Relaxed crystal structures

Li4Se3S (Pmn21), relaxed in r2SCAN:
{"group": "Pmn2_1", "cell": {"a": 6.288, "b": 10.596, "c": 5.309}, "sites": [["Li", "4b", 0.25, 0.1283, 0.5009], ["Li", "4b", 0.2506, 0.6126, 0.5], ["Se", "2a", 0, 0.2097, 0.1578], ["Se", "2a", 0, 0.0477, 0.8461], ["Se", "2a", 0, 0.6926, 0.1451], ["S", "2a", 0, 0.5459, 0.8367]]}

NaLi2AsS4 (Pmn21), relaxed in r2SCAN:
{"group": "Pmn2_1", "cell": {"a": 8.859, "b": 6.308, "c": 6.237}, "sites": [["Li", "4b", 0.2484, 0.1966, 0.97], ["Na", "2a", 0, 0.3034, 0.4548], ["As", "2a", 0, 0.6903, 0.9864], ["S", "2a", 0, 0.3521, 0.9157], ["S", "2a", 0, 0.74, 0.3324], ["S", "4b", 0.2026, 0.8316, 0.8551]]}

Li3NbS4 (Pmn21), relaxed in r2SCAN:
{"group": "Pmn2_1", "cell": {"a": 10.063, "b": 5.325, "c": 5.328}, "sites": [["Li", "4b", 0.2498, 0.2593, 0], ["Li", "2a", 0, 0.2316, 0.5246], ["Nb", "2a", 0, 0.6725, 0.0911], ["S", "2a", 0, 0.2471, 0.0312], ["S", "2a", 0, 0.726, 0.5169], ["S", "4b", 0.2238, 0.7622, 0.0056]]}

Li3VS4 (Pmn21), relaxed in r2SCAN:
{"group": "Pmn2_1", "cell": {"a": 7.939, "b": 6.855, "c": 6.23}, "sites": [["Li", "4b", 0.2314, 0.1654, 0], ["Li", "2a", 0, 0.3343, 0.5098], ["V", "2a", 0, 0.6761, 0.2089], ["S", "2a", 0, 0.375, 0.1144], ["S", "2a", 0, 0.6824, 0.5541], ["S", "4b", 0.2263, 0.8217, 0.106]]}

Li3TaS4 (Pmn21), relaxed in r2SCAN:
{"group": "Pmn2_1", "cell": {"a": 10.022, "b": 5.364, "c": 5.361}, "sites": [["Li", "4b", 0.2497, 0.2574, 0], ["Li", "2a", 0, 0.2316, 0.5263], ["Ta", "2a", 0, 0.6706, 0.0942], ["S", "2a", 0, 0.2498, 0.0346], ["S", "2a", 0, 0.723, 0.5157], ["S", "4b", 0.2226, 0.7634, 0.0053]]}
